Relaxed crystal structures

Pa3Ge (P42/n), relaxed in r2SCAN:
{"group": "P4_2/n", "origin": 2, "cell": {"a": 11.556, "c": 5.732}, "sites": [["Pa", "8g", 0.0374, 0.5691, 0.2489], ["Pa", "8g", 0.1093, 0.2243, 0.0332], ["Pa", "8g", 0.144, 0.6698, 0.7301], ["Ge", "8g", 0.0476, 0.2097, 0.5401]]}

Pa3Ge (Pm-3m), relaxed in r2SCAN:
{"group": "Pm-3m", "cell": {"a": 4.475}, "sites": [["Pa", "3c", 0, 0.5, 0.5], ["Ge", "1a", 0, 0, 0]]}

Hf3Ge (I-4), relaxed in r2SCAN:
{"group": "I-4", "cell": {"a": 10.942, "c": 5.434}, "sites": [["Hf", "8g", 0.0843, 0.1075, 0.2209], ["Hf", "8g", 0.3591, 0.0289, 0.98], ["Hf", "8g", 0.1816, 0.2147, 0.7472], ["Ge", "8g", 0.2948, 0.0393, 0.4725]]}

Zr3Ge (I-4), relaxed in r2SCAN:
{"group": "I-4", "cell": {"a": 11.13, "c": 5.466}, "sites": [["Zr", "8g", 0.0812, 0.1082, 0.2311], ["Zr", "8g", 0.3616, 0.0292, 0.9791], ["Zr", "8g", 0.1806, 0.2159, 0.751], ["Ge", "8g", 0.2941, 0.0407, 0.4706]]}

Hf3Ge (I-4), relaxed in PBEsol:
{"group": "I-4", "cell": {"a": 10.854, "c": 5.374}, "sites": [["Hf", "8g", 0.0828, 0.1079, 0.2229], ["Hf", "8g", 0.3597, 0.0282, 0.9789], ["Hf", "8g", 0.1821, 0.2157, 0.7494], ["Ge", "8g", 0.2938, 0.0389, 0.472]]}
